Computed properties of LiZn2OH3 (P4/mmm)

LiZn2OH3 was built from LiMg2OH3 (P4/mmm; itself a randomly generated crystal) by replacing Mg by Zn.

Method
PBEsol: plane-wave DFT (VASP), gave the structure
CHGNet 0.3.0: machine-learned potential, relaxed for itself

Computing times, on virtual CPUs of a shared server
Method | k-points | One run
PBEsol (VASP) | 9×9×9 | 1.8 min on 1 CPU
CHGNet 0.3.0 | n/a | under 1 s on 1 CPU
One run is the wall time to compute the 7-atom cell from scratch, at fixed geometry with those k-points, plus any analysis of its bands, orbitals and charges, which differs between methods.

A machine-learned potential finds that this structure, once disturbed, distorts and gains at least 39 meV per atom. The density of states is a broadened average over interpolated bands, and can be 20% or more from the value at the Fermi level itself.

Structure
data_LiZn2OH3
_symmetry_space_group_name_H-M 'P4/mmm'
_symmetry_Int_Tables_number 123
_cell_length_a 4.155
_cell_length_b 4.155
_cell_length_c 3.665
_cell_angle_alpha 90
_cell_angle_beta 90
_cell_angle_gamma 90
loop_
_atom_site_label
_atom_site_fract_x
_atom_site_fract_y
_atom_site_fract_z
H1 0 0 0
H2 0 0.5 0.5
Li1 0.5 0.5 0.5
O1 0.5 0.5 0
Zn1 0 0.5 0

Stability
At 0 K, CHGNet 0.3.0 finds it unstable, with imaginary vibration at the zone centre (down to 514i cm⁻¹).

Properties
Formation energy (eV/atom): PBEsol gives −0.422
Volume per atom (Å³): PBEsol gives 9.04, CHGNet 0.3.0 gives 9.55
Bulk modulus (GPa): CHGNet 0.3.0 gives 85
Density of states at E_F (states/eV per atom): PBEsol gives 0.03

It has no band gap in PBEsol, and the states at the Fermi level are mainly Zn s and H s.